Relaxed point defects in NiCa2La2O8 (P21/c)

Each is one defect in a periodic cell, named by the atoms that it adds and removes. Nearby atoms may have rearranged, and its site needn't be the most stable one. Unless it was free, the lattice is the bulk crystal's, which may come from another functional.

One interstitial Ni atom (Ca16La16Ni9O64, charge +3, atomic moments summing to 0.9 μB), loosely relaxed in r2SCAN:
105
Lattice="-3.8319 6.2121 8.5196 3.8319 6.2121 -8.5196 -12.628 0 0.0088" pbc="T T T"
O 2.09 6.016 -7.736
O -4.227 6.082 -7.74
O -8.118 5.246 -7.051
O -1.796 5.301 -7.054
Ca -6.304 6.887 -7.097
Ca 0.044 6.888 -7.128
La -9.443 6.737 -5.526
La -3.103 6.757 -5.516
O 1.594 4.747 -5.155
O -4.693 4.757 -5.208
O -7.096 6.761 -4.67
O -0.82 6.793 -4.591
Ni -10.664 3.119 -4.216
Ni -4.32 3.131 -4.25
Ni -10.643 9.305 -4.235
Ni -4.313 9.344 -4.212
O -7.806 5.568 -4.086
O -1.52 5.559 -4.069
O -6.025 3.3 -3.473
O 0.243 3.263 -3.462
O 0.276 9.448 -3.475
O -6.022 9.526 -3.414
O -10.185 7.636 -3.206
O -3.923 7.695 -3.23
La -5.548 5.737 -3.052
La 0.658 5.691 -3.034
Ca -1.857 2.513 -2.867
Ca -8.121 2.577 -2.872
Ca -1.833 8.753 -2.832
Ca -8.135 8.893 -2.78
O -9.988 4.091 -2.658
O -3.633 4.087 -2.744
O -9.986 10.303 -2.72
O -3.635 10.312 -2.714
Ca -8.729 5.883 -1.86
O -6.938 7.241 -1.56
O -0.734 7.181 -1.497
La -11.458 2.419 -1.353
Ca -2.525 5.572 -1.386
La -5.046 2.642 -1.26
La -11.38 8.88 -1.268
La -5.033 8.867 -1.244
O -6.678 4.647 -1.056
O -0.438 10.718 -1.008
O -6.75 10.841 -0.998
O -0.32 4.585 -0.944
O -4.593 6.402 -0.76
O -10.96 6.413 -0.736
O -2.823 2.498 -0.199
O -9.092 8.653 -0.212
O -9.28 2.47 -0.122
Ni -6.262 6.221 -0.111
O -2.887 8.649 -0.107
Ni -6.345 0.053 -0.011
Ni -0.088 6.281 -0.011
Ni -0.049 12.374 -0.031
Ni -10.5 4.907 0.127
O -3.496 3.747 0.317
O -8.831 5.56 0.472
O -9.922 9.699 0.496
O -3.597 9.857 0.452
O -10.178 3.236 0.751
O -1.715 6.038 0.819
O -12.352 1.566 0.897
O -6.049 7.793 0.916
O -12.353 7.863 0.947
O -5.947 1.68 0.953
La -7.574 3.586 1.276
La -1.236 3.583 1.279
La -7.53 9.899 1.264
La -1.263 9.851 1.279
O -11.827 5.264 1.404
O -5.779 5.269 1.408
Ca -3.79 6.942 1.436
Ca -10.121 7.255 1.461
O -2.553 2.147 2.787
O -8.853 2.153 2.847
Ca -4.416 3.753 2.826
O -8.837 8.395 2.814
O -2.56 8.376 2.82
Ca -4.412 10.026 2.862
Ca -10.729 10.085 2.907
Ca -10.68 3.787 3.033
La -6.949 6.753 3.043
La -13.287 6.763 3.05
O -2.229 4.706 3.318
O -8.502 4.754 3.344
O -12.768 2.95 3.492
O -6.462 2.956 3.487
O -12.79 9.172 3.495
O -6.449 9.153 3.462
O -4.638 6.756 3.838
O -10.995 6.832 3.94
O -5.333 5.517 4.347
O -11.675 5.591 4.467
O -7.771 7.691 5.241
O -14.079 7.655 5.253
La -3.175 5.65 5.484
La -9.452 5.757 5.54
O -4.576 7.116 6.952
O -10.872 7.266 7.022
Ca -6.38 5.624 7.128
Ca -12.672 5.751 7.055
O -14.795 6.308 7.714
O -8.469 6.414 7.724

One interstitial Ni atom (Ca16La16Ni9O64, charge +1, atomic moments summing to 2.9 μB), loosely relaxed in r2SCAN:
105
Lattice="-3.8319 6.2121 8.5196 3.8319 6.2121 -8.5196 -12.628 0 0.0088" pbc="T T T"
O 2.087 6.016 -7.722
O -4.209 6.067 -7.717
Ca -6.289 6.947 -7.122
Ca 0.046 6.905 -7.123
O -8.105 5.266 -7.038
O -1.775 5.311 -7.033
La -9.43 6.738 -5.515
La -3.121 6.769 -5.523
O -4.683 4.766 -5.182
O 1.575 4.756 -5.159
O -7.093 6.778 -4.643
O -0.84 6.825 -4.561
Ni -10.678 3.123 -4.22
Ni -4.33 3.122 -4.249
Ni -10.654 9.317 -4.247
O -7.814 5.593 -4.052
O -1.527 5.578 -4.058
O -6.033 3.3 -3.464
O 0.222 3.263 -3.468
O 0.26 9.454 -3.486
O -6.038 9.524 -3.424
O -10.221 7.669 -3.255
O -3.945 7.707 -3.288
La -5.539 5.736 -2.996
La 0.669 5.695 -3.019
Ca -1.864 2.422 -2.916
Ca -1.841 8.708 -2.857
Ca -8.124 2.553 -2.85
Ca -8.126 8.848 -2.802
O -3.617 4.038 -2.741
O -9.991 4.086 -2.661
O -9.985 10.304 -2.734
O -3.634 10.285 -2.714
Ca -8.705 5.841 -1.735
O -6.961 7.252 -1.57
O -0.746 7.159 -1.506
La -11.446 2.417 -1.359
Ca -2.491 5.516 -1.392
La -5.046 2.629 -1.263
La -11.37 8.861 -1.275
La -5.02 8.8 -1.249
O -6.736 4.593 -1.051
O -0.435 10.716 -0.987
O -6.73 10.827 -0.975
O -0.237 4.57 -0.896
O -4.462 6.406 -0.858
O -10.963 6.467 -0.8
O -9.181 2.359 -0.232
O -2.81 2.49 -0.194
O -9.106 8.689 -0.219
Ni -6.293 6.215 -0.085
O -2.864 8.697 -0.126
Ni -6.329 0.045 -0.001
Ni -0.051 6.292 -0.005
Ni -0.058 12.372 -0.021
Ni -10.497 4.868 0.117
O -3.491 3.734 0.322
O -9.889 9.814 0.422
O -3.56 9.933 0.387
O -8.77 5.632 0.631
O -10.154 3.095 0.66
O -1.694 6.032 0.818
O -12.382 1.567 0.898
O -6.018 7.833 0.938
O -12.353 7.898 0.93
O -5.936 1.682 0.95
La -7.611 3.632 1.237
La -1.224 3.608 1.279
La -7.525 9.893 1.274
La -1.262 9.851 1.295
Ca -3.806 6.899 1.353
O -11.805 5.34 1.473
O -5.74 5.252 1.458
Ca -10.138 7.241 1.454
O -8.87 2.177 2.831
O -2.564 2.163 2.776
Ca -4.447 3.783 2.819
O -8.87 8.428 2.796
O -2.586 8.384 2.804
Ca -4.426 10.011 2.853
Ca -10.717 10.122 2.932
Ca -10.674 3.807 3.001
La -6.978 6.733 2.978
La -13.287 6.764 3.044
O -2.246 4.728 3.31
O -8.522 4.766 3.364
O -12.769 2.962 3.481
O -6.472 2.961 3.477
O -6.465 9.146 3.459
O -12.794 9.186 3.506
O -4.687 6.791 3.895
O -11.022 6.872 4.007
Ni -8.155 3.132 4.298
O -5.379 5.545 4.396
O -11.686 5.609 4.5
O -14.105 7.659 5.235
O -7.803 7.668 5.211
La -3.2 5.642 5.477
La -9.446 5.743 5.546
O -4.593 7.095 6.967
O -10.864 7.232 7.027
Ca -12.674 5.691 7.113
Ca -6.399 5.556 7.158
O -14.808 6.307 7.714
O -8.455 6.416 7.73

One interstitial Ni atom (Ca16La16Ni9O64, charge -3, atomic moments summing to 4.8 μB), loosely relaxed in r2SCAN:
105
Lattice="-3.8319 6.2121 8.5196 3.8319 6.2121 -8.5196 -12.628 0 0.0088" pbc="T T T"
O 2.096 6.081 -7.755
O -4.146 6.028 -7.739
Ca 0.041 6.845 -7.102
O -8.221 5.153 -6.957
O -1.766 5.258 -6.951
Ca -6.368 6.372 -6.882
La -9.482 6.734 -5.517
La -3.094 6.843 -5.518
O -5.014 4.971 -5.37
O 1.489 4.761 -5.218
O -0.897 6.835 -4.472
O -7.264 6.885 -4.458
Ni 1.879 3.11 -4.255
Ni -10.705 9.289 -4.253
Ni -4.416 3.084 -4.21
O -1.623 5.604 -3.984
O -7.918 5.627 -3.943
O -6.129 9.458 -3.616
O 0.193 3.252 -3.483
O 0.22 9.429 -3.512
O -6.133 3.231 -3.425
O -4.031 7.69 -3.361
O -10.322 7.641 -3.299
La -5.62 5.672 -3.036
La 0.623 5.652 -2.951
Ca -8.226 2.482 -2.914
Ca -8.144 8.699 -2.875
O -10.064 4.079 -2.765
Ca -1.848 2.553 -2.744
O -3.725 4.053 -2.706
Ca -1.846 8.83 -2.724
O -10.035 10.204 -2.739
O -3.723 10.358 -2.586
O -6.987 7.169 -1.517
O -0.716 7.156 -1.472
Ca -8.808 5.566 -1.418
Ca -2.506 5.558 -1.366
O -7.251 1.024 -1.296
La -5.075 8.805 -1.275
La -11.367 2.535 -1.204
La -5.051 2.585 -1.197
La -11.397 8.757 -1.216
O -0.499 4.316 -1.055
O -0.59 10.539 -1.118
O -6.8 10.588 -1.059
O -6.585 4.653 -0.909
O -10.898 6.372 -0.789
O -4.562 6.419 -0.796
O -8.852 3.012 -0.611
O -2.825 2.456 -0.227
O -9.143 8.696 -0.19
O -2.914 8.64 -0.144
Ni -12.594 6.205 0.044
Ni -6.252 6.289 0.006
Ni -6.284 12.29 0.012
Ni -0.012 12.39 0.005
Ni -8.31 1.497 0.209
O -3.419 3.773 0.2
O -9.736 3.943 0.162
O -9.778 9.991 0.251
O -3.612 9.859 0.41
O -1.671 6.058 0.839
O -7.951 6.157 0.796
O -5.906 7.935 0.976
O -12.016 1.825 1.137
O -12.036 8.064 1.15
O -5.665 2.007 1.188
La -1.286 9.842 1.233
La -1.201 3.63 1.259
La -7.576 9.812 1.326
La -7.407 3.861 1.364
Ca -10.06 6.787 1.4
Ca -3.749 6.903 1.405
O -5.525 5.379 1.539
O -11.858 5.235 1.568
O -8.893 1.975 1.943
Ca -10.723 3.43 2.588
O -2.581 2.141 2.737
Ca -4.423 3.652 2.79
O -8.926 8.324 2.785
O -2.612 8.354 2.773
Ca -10.81 9.734 2.804
Ca -4.453 9.926 2.862
La -13.263 6.745 3.004
La -6.937 6.809 3.098
O -2.281 4.733 3.315
O -8.656 4.8 3.276
O -12.826 2.95 3.507
O -12.887 9.169 3.509
O -6.531 9.183 3.517
O -6.526 3.036 3.552
O -4.68 6.834 4.016
O -11.126 6.921 4.216
Ni -8.201 3.197 4.314
O -5.341 5.546 4.444
O -11.887 5.747 4.775
O -14.208 7.686 5.242
O -7.686 7.449 5.391
La -9.515 5.644 5.516
La -3.188 5.631 5.537
O -4.477 7.162 7.003
Ca -12.718 5.412 7.086
Ca -6.38 5.727 7.053
O -8.499 6.366 7.746
O -14.719 6.298 7.791

One interstitial O atom (Ca16La16Ni8O65, charge +2), loosely relaxed in r2SCAN:
105
Lattice="-3.8319 6.2121 8.5196 3.8319 6.2121 -8.5196 -12.628 0 0.0088" pbc="T T T"
O 2.114 6.043 -7.718
O -4.234 6.069 -7.744
Ca -6.312 6.863 -7.079
Ca 0.039 6.889 -7.132
O -8.109 5.279 -7.017
O -1.802 5.281 -7.036
La -3.158 6.776 -5.567
La -9.449 6.729 -5.508
O 1.528 4.75 -5.22
O -4.734 4.76 -5.208
O -7.125 6.813 -4.604
O -0.94 6.863 -4.501
Ni 1.919 3.113 -4.269
Ni -4.366 3.122 -4.237
Ni -10.686 9.276 -4.195
O -7.787 5.565 -4.09
O -1.634 5.621 -4
O -6.077 3.29 -3.455
O 0.199 3.277 -3.491
O -6.072 9.532 -3.465
O 0.235 9.443 -3.43
O -3.997 7.729 -3.33
O -10.237 7.587 -3.165
La 0.611 5.669 -3.086
La -5.55 5.725 -3.02
Ca -8.156 2.461 -2.922
Ca -1.857 8.67 -2.872
Ca -1.877 2.488 -2.846
O -10.003 4.063 -2.755
Ca -8.143 8.817 -2.812
O -3.66 10.305 -2.782
O -3.665 4.064 -2.727
O -10.004 10.253 -2.686
Ca -8.679 5.768 -1.839
O -0.605 7.11 -1.487
O -6.956 7.257 -1.549
Ca -2.525 5.558 -1.383
La -11.444 2.538 -1.319
La -5.072 2.61 -1.253
La -5.028 8.852 -1.274
La -11.402 8.835 -1.225
O -6.726 4.651 -1.002
O -6.758 10.788 -0.977
O -0.376 10.766 -0.959
O -0.417 4.513 -0.936
O -4.59 6.411 -0.808
O -10.914 6.064 -0.729
O -2.781 8.703 -0.274
O -9.135 2.456 -0.234
O -2.86 2.456 -0.195
O -10.003 5.268 -0.064
O -9.252 8.585 -0.094
Ni -6.351 0.016 -0.01
Ni -6.306 6.274 -0.029
Ni -0.046 6.149 0.06
O -3.464 9.942 0.249
O -3.534 3.695 0.338
O -9.912 9.844 0.408
O -9.952 3.282 0.533
O -1.726 6.042 0.792
O -7.965 6.155 0.812
O -12.302 1.626 0.944
O -5.969 1.663 0.936
O -5.904 7.908 0.946
O -12.237 7.777 0.96
La -1.268 3.573 1.295
La -7.538 3.72 1.266
La -7.583 9.846 1.254
La -1.246 9.847 1.265
Ca -3.786 6.905 1.371
O -5.609 5.295 1.456
O -12.023 5.225 1.573
Ca -10.082 6.912 1.606
O -2.612 8.387 2.748
O -2.601 2.115 2.829
O -8.926 2.209 2.756
O -8.903 8.397 2.818
Ca -4.456 9.953 2.805
Ca -10.781 3.775 2.936
Ca -4.427 3.782 2.87
Ca -10.738 10.021 2.878
La -13.337 6.726 3.031
La -6.925 6.762 3.015
O -8.62 4.811 3.278
O -6.517 2.996 3.429
O -2.252 4.682 3.359
O -12.82 2.903 3.526
O -12.833 9.164 3.459
O -6.499 9.158 3.477
O -4.628 6.778 3.906
O -11.066 6.844 4.005
Ni -8.211 3.158 4.243
O -5.342 5.556 4.425
O -11.741 5.604 4.535
O -14.163 7.677 5.226
O -7.82 7.685 5.236
La -9.473 5.727 5.531
La -3.167 5.661 5.532
O -4.557 7.149 6.992
O -10.874 7.198 7.011
Ca -6.376 5.561 7.147
Ca -12.694 5.655 7.103
O -14.773 6.393 7.74
O -8.473 6.379 7.727
Ni -3.854 6.21 8.516

One interstitial O atom (Ca16La16Ni8O65, charge -2), loosely relaxed in r2SCAN:
105
Lattice="-3.8319 6.2121 8.5196 3.8319 6.2121 -8.5196 -12.628 0 0.0088" pbc="T T T"
O 2.02 5.92 -7.746
O -4.23 6.11 -7.695
Ca 0.043 6.86 -7.102
Ca -6.411 7.053 -7.09
O -8.168 5.17 -7.035
O -1.807 5.304 -6.986
La -9.498 6.671 -5.526
La -3.146 6.788 -5.503
O -4.763 4.748 -5.187
O 1.493 4.749 -5.21
O -7.195 6.802 -4.566
O -0.879 6.82 -4.549
Ni 1.884 3.108 -4.252
Ni -10.691 9.298 -4.269
Ni -4.397 3.105 -4.248
O -1.578 5.579 -4.05
O -7.866 5.565 -4.021
O 0.231 9.45 -3.534
O -6.097 3.278 -3.446
O 0.177 3.267 -3.448
O -6.098 9.509 -3.424
O -10.306 7.634 -3.302
O -4.004 7.699 -3.285
La -5.621 5.696 -2.996
La 0.643 5.679 -2.982
Ca -1.855 2.412 -2.853
Ca -8.192 8.691 -2.864
Ca -8.194 2.464 -2.837
O -10.041 4.065 -2.797
Ca -1.832 8.776 -2.773
O -10.001 10.252 -2.754
O -3.672 4.042 -2.749
O -3.704 10.28 -2.712
Ca -8.825 5.649 -1.523
O -0.738 7.149 -1.516
O -7.004 7.173 -1.539
Ca -2.523 5.536 -1.343
La -11.395 8.822 -1.296
La -5.095 8.79 -1.251
La -11.356 2.586 -1.158
La -5.037 2.615 -1.236
O -0.634 10.436 -1.147
O -6.649 4.599 -0.988
O -0.362 4.606 -0.924
O -6.715 10.809 -0.911
O -10.921 6.419 -0.798
O -4.605 6.37 -0.799
O -8.944 2.5 -0.504
O -2.751 2.512 -0.268
O -9.077 8.712 -0.284
O -9.429 3.875 -0.25
O -2.963 8.613 -0.147
Ni -0.125 12.269 -0.053
Ni -6.334 0.033 0.027
Ni -6.316 6.216 -0.02
Ni -12.626 6.28 0.024
O -9.785 9.944 0.225
O -3.443 3.746 0.256
O -3.618 9.875 0.352
O -8.029 6.077 0.765
O -1.698 6.09 0.813
O -12.493 1.408 0.853
O -12.244 7.94 0.925
O -5.96 7.861 0.947
O -5.927 1.691 0.971
O -11.27 2.927 1.172
La -7.604 3.658 1.234
La -1.306 9.783 1.228
La -1.078 3.623 1.288
Ca -10.075 6.96 1.318
La -7.576 9.881 1.285
Ca -3.8 6.87 1.409
O -5.628 5.26 1.469
O -11.896 5.49 1.584
O -2.581 2.147 2.725
O -8.889 2.22 2.786
Ca -4.419 3.743 2.823
O -8.959 8.394 2.767
O -2.661 8.365 2.769
Ca -10.797 10.01 2.879
Ca -4.463 9.98 2.871
Ca -10.779 3.948 3.009
La -6.985 6.738 2.97
La -13.319 6.769 3.034
O -2.261 4.734 3.301
O -8.569 4.801 3.345
O -12.818 2.917 3.503
O -6.499 2.973 3.507
O -6.528 9.142 3.471
O -12.86 9.165 3.482
O -4.701 6.803 3.907
O -11.087 6.865 4.127
Ni -8.205 3.139 4.289
O -5.386 5.543 4.374
O -11.794 5.635 4.644
O -14.183 7.677 5.233
O -7.85 7.664 5.22
La -3.211 5.663 5.523
La -9.482 5.719 5.575
O -4.633 7.026 6.941
O -10.821 7.156 7.027
Ca -6.405 5.525 7.139
Ca -12.719 5.594 7.159
O -14.817 6.303 7.715
O -8.451 6.393 7.762

One interstitial O atom (Ca16La16Ni8O65, charge +1, atomic moments summing to 0.9 μB), loosely relaxed in r2SCAN:
105
Lattice="-3.8319 6.2121 8.5196 3.8319 6.2121 -8.5196 -12.628 0 0.0088" pbc="T T T"
O -4.223 6.043 -7.73
O 2.114 6.045 -7.713
Ca -6.3 6.888 -7.09
Ca 0.043 6.893 -7.13
O -8.098 5.288 -7.011
O -1.792 5.275 -7.04
La -3.15 6.77 -5.563
La -9.443 6.736 -5.507
O -4.741 4.756 -5.208
O 1.532 4.759 -5.211
O -7.137 6.826 -4.574
O -0.92 6.848 -4.529
Ni -10.705 3.12 -4.257
Ni -4.375 3.116 -4.245
Ni -10.686 9.287 -4.196
O -7.802 5.577 -4.059
O -1.614 5.6 -4.031
O -6.083 3.286 -3.458
O 0.208 3.282 -3.478
O -6.072 9.521 -3.472
O 0.233 9.457 -3.43
O -3.984 7.72 -3.324
O -10.259 7.609 -3.185
La 0.608 5.669 -3.067
La -5.56 5.723 -3.016
Ca -8.161 2.46 -2.915
Ca -1.865 2.478 -2.852
Ca -1.857 8.676 -2.874
O -9.997 4.068 -2.757
Ca -8.145 8.801 -2.814
O -3.658 10.309 -2.779
O -3.666 4.055 -2.734
O -10.005 10.261 -2.685
Ca -8.676 5.754 -1.748
O -0.654 7.125 -1.504
O -6.952 7.252 -1.532
Ca -2.529 5.552 -1.382
La -11.408 2.582 -1.284
La -5.071 2.601 -1.26
La -5.024 8.841 -1.275
La -11.41 8.832 -1.223
O -6.697 4.64 -0.99
O -6.751 10.779 -0.981
O -0.37 10.773 -0.958
O -0.433 4.52 -0.941
O -10.987 6.176 -0.757
O -4.57 6.412 -0.816
O -2.777 8.718 -0.27
O -9.068 2.389 -0.234
O -2.867 2.446 -0.194
O -10.151 5.223 -0.147
O -9.232 8.601 -0.132
Ni -0.021 0.008 0.001
Ni -0.08 6.168 0.043
Ni -6.278 6.269 -0.016
O -3.548 3.685 0.336
O -3.466 9.956 0.254
O -9.893 9.86 0.376
O -9.921 3.17 0.584
O -1.757 6.041 0.802
O -7.945 6.121 0.808
O -5.964 1.651 0.934
O -12.317 1.629 0.953
O -12.257 7.8 0.956
O -5.892 7.906 0.953
La -1.271 3.588 1.288
La -7.547 3.709 1.26
La -7.579 9.838 1.254
La -1.238 9.856 1.272
Ca -3.783 6.911 1.378
O -5.584 5.297 1.471
Ca -10.071 6.876 1.516
O -12.052 5.237 1.568
O -2.604 2.13 2.825
O -8.904 2.18 2.782
O -8.917 8.387 2.8
O -2.615 8.394 2.752
Ca -4.455 9.968 2.824
Ca -10.776 3.769 2.914
Ca -4.426 3.793 2.876
Ca -10.739 10.01 2.873
La -13.328 6.735 3.019
La -6.933 6.759 3.003
O -8.62 4.794 3.274
O -6.506 2.992 3.433
O -2.257 4.699 3.362
O -12.82 2.913 3.522
O -12.828 9.167 3.465
O -6.505 9.156 3.474
O -4.649 6.807 3.939
O -11.056 6.836 3.992
Ni -8.203 3.145 4.247
O -5.354 5.573 4.45
O -11.738 5.599 4.526
O -14.162 7.686 5.232
O -7.825 7.682 5.23
La -9.475 5.72 5.522
La -3.168 5.683 5.542
O -10.868 7.184 7.005
O -4.548 7.165 7.003
Ca -6.366 5.566 7.146
Ca -12.694 5.651 7.122
O -14.773 6.408 7.745
O -8.465 6.374 7.722
Ni -10.174 6.217 8.507

One interstitial O atom (Ca16La16Ni8O65, charge -1, atomic moments summing to 1 μB), loosely relaxed in r2SCAN:
105
Lattice="-3.8319 6.2121 8.5196 3.8319 6.2121 -8.5196 -12.628 0 0.0088" pbc="T T T"
O 2.07 5.973 -7.743
O -4.177 6.079 -7.722
Ca 0.066 6.893 -7.14
O -8.112 5.252 -6.992
O -1.77 5.307 -7.008
Ca -6.241 6.767 -7.041
La -9.5 6.696 -5.497
La -3.111 6.776 -5.509
O -4.791 4.778 -5.222
O 1.514 4.761 -5.201
O -7.225 6.816 -4.525
O -0.873 6.834 -4.519
Ni -4.399 3.12 -4.264
Ni 1.895 3.119 -4.258
O -7.892 5.571 -3.993
O -1.571 5.591 -4.023
O -6.1 3.284 -3.46
O 0.188 3.275 -3.458
O -6.106 9.493 -3.463
O 0.225 9.462 -3.514
O -10.324 7.659 -3.305
O -3.999 7.693 -3.299
La -5.642 5.701 -2.999
La 0.65 5.689 -2.974
Ca -1.86 2.424 -2.867
Ca -8.188 8.686 -2.86
Ca -8.184 2.472 -2.839
O -10.031 4.061 -2.772
O -3.679 4.057 -2.763
Ca -1.836 8.765 -2.78
O -10.002 10.263 -2.745
O -3.708 10.28 -2.745
O -7.018 7.169 -1.523
O -0.72 7.157 -1.503
Ca -8.838 5.592 -1.441
Ca -2.531 5.563 -1.384
La -5.049 2.609 -1.262
La -11.383 8.814 -1.273
La -5.085 8.799 -1.268
La -11.349 2.579 -1.238
O -0.57 10.49 -1.099
O -6.672 4.595 -0.97
O -0.371 4.594 -0.919
O -6.693 10.801 -0.943
O -10.918 6.402 -0.783
O -4.608 6.382 -0.807
O -8.977 2.567 -0.468
O -2.787 2.528 -0.25
O -9.105 8.727 -0.256
O -2.92 8.639 -0.182
Ni -0.049 12.314 -0.055
Ni -6.306 0.025 0.002
O -9.607 3.854 -0.029
Ni -6.314 6.225 -0.014
Ni -12.62 6.256 0.023
O -3.492 3.767 0.25
O -9.799 9.971 0.247
O -3.575 9.907 0.307
O -8.019 6.078 0.783
O -1.707 6.115 0.802
O -12.669 1.659 0.901
O -5.949 7.872 0.943
O -5.92 1.678 0.951
O -12.229 7.906 0.96
O -11.421 2.381 1.211
La -7.572 3.645 1.238
La -1.286 9.82 1.232
La -1.237 3.721 1.305
La -7.562 9.867 1.267
Ca -10.082 6.909 1.371
Ca -3.798 6.895 1.399
O -5.616 5.279 1.481
O -11.899 5.368 1.548
O -2.614 2.177 2.744
O -8.899 2.183 2.754
O -8.946 8.397 2.756
O -2.648 8.39 2.764
Ca -10.771 3.807 2.916
Ca -4.45 3.771 2.853
Ca -10.791 9.965 2.878
Ca -4.455 10.003 2.866
La -6.977 6.748 2.971
La -13.301 6.774 3.029
O -8.596 4.773 3.309
O -2.293 4.764 3.318
O -12.838 2.941 3.496
O -6.505 2.964 3.489
O -12.856 9.17 3.483
O -6.524 9.163 3.461
O -4.703 6.81 3.925
O -11.066 6.869 4.067
Ni -14.537 3.103 4.262
Ni -8.215 3.122 4.265
O -5.396 5.559 4.407
O -11.754 5.622 4.568
O -14.175 7.681 5.228
O -7.854 7.686 5.201
La -9.483 5.706 5.531
La -3.203 5.665 5.526
O -4.589 7.055 6.93
O -10.83 7.157 7.01
Ca -6.384 5.529 7.133
Ca -12.688 5.593 7.123
O -8.436 6.399 7.724
O -14.764 6.377 7.761

Ca in place of one La atom (Ca17La15Ni8O64, charge -1), loosely relaxed in r2SCAN:
104
Lattice="-3.8319 6.2121 8.5196 3.8319 6.2121 -8.5196 -12.628 0 0.0088" pbc="T T T"
Ni -2.475 6.216 -8.501
O -4.191 6.051 -7.707
O 2.133 6.077 -7.723
Ca -6.302 6.878 -7.084
Ca 0.094 6.872 -7.086
O -8.099 5.305 -6.993
O -1.769 5.283 -6.998
Ca -9.421 6.774 -5.551
La -3.142 6.752 -5.526
O -4.773 4.761 -5.197
O 1.53 4.755 -5.221
O -7.202 6.836 -4.548
O -0.906 6.852 -4.513
Ni -4.404 3.109 -4.252
Ni 1.92 9.299 -4.273
O -7.937 5.63 -4.014
O -1.574 5.595 -4.011
O -6.112 3.276 -3.453
O 0.209 3.267 -3.477
O -6.106 9.487 -3.456
O 0.205 9.477 -3.465
O -10.345 7.661 -3.334
O -4.022 7.679 -3.307
La -5.686 5.702 -3.004
La 0.714 5.709 -3.042
Ca -8.186 8.566 -2.95
Ca -8.18 2.419 -2.868
Ca -1.861 2.443 -2.867
Ca -1.861 8.659 -2.859
O -9.989 4.028 -2.752
O -3.693 4.046 -2.752
O -9.985 10.231 -2.748
O -3.689 10.261 -2.745
O -0.703 7.137 -1.52
O -7.025 7.153 -1.494
Ca -8.844 5.537 -1.394
Ca -2.517 5.535 -1.4
La -11.368 2.588 -1.256
La -5.06 2.588 -1.25
La -11.371 8.792 -1.268
La -5.07 8.805 -1.253
O -0.368 4.554 -0.963
O -6.689 4.571 -0.939
O -6.678 10.783 -0.925
O -0.379 10.783 -0.941
O -10.908 6.375 -0.797
O -4.602 6.383 -0.799
O -9.103 2.5 -0.263
O -2.811 2.485 -0.267
O -9.143 8.693 -0.212
O -2.809 8.71 -0.243
Ni -12.626 0.02 0.022
Ni -6.307 6.217 0.005
Ni 0.007 6.2 -0.016
O -9.79 3.746 0.241
O -3.49 3.733 0.242
O -9.826 9.946 0.278
O -3.506 9.949 0.263
O -1.7 6.029 0.778
O -8.015 6.053 0.806
O -12.233 1.668 0.94
O -12.249 7.855 0.943
O -5.926 1.656 0.96
O -5.925 7.865 0.959
La -7.559 3.631 1.268
La -1.242 3.575 1.282
La -7.573 9.846 1.273
La -1.242 9.903 1.291
Ca -10.097 6.893 1.395
Ca -3.763 6.877 1.38
O -11.904 5.27 1.501
O -5.596 5.281 1.51
O -8.937 2.188 2.757
O -2.634 2.179 2.752
O -8.945 8.39 2.765
O -2.624 8.378 2.75
Ca -10.773 3.772 2.878
Ca -4.435 3.768 2.871
Ca -10.787 10.038 2.896
Ca -4.443 9.972 2.858
La -13.289 6.732 2.979
La -6.97 6.743 2.999
O -8.609 4.763 3.317
O -2.294 4.762 3.308
O -12.839 2.934 3.456
O -6.521 2.955 3.472
O -12.83 9.144 3.474
O -6.527 9.158 3.469
O -11.037 6.833 4.008
O -4.732 6.843 4.016
Ni -8.23 3.115 4.267
Ni -1.916 9.317 4.252
O -11.725 5.587 4.513
O -5.418 5.595 4.517
O -14.163 7.66 5.209
O -7.857 7.67 5.214
La -9.488 5.683 5.538
La -3.161 5.672 5.53
O -10.853 7.142 7.025
O -4.537 7.155 7.006
Ca -12.68 5.516 7.149
Ca -6.358 5.558 7.147
O -14.74 6.375 7.738
O -8.435 6.382 7.737
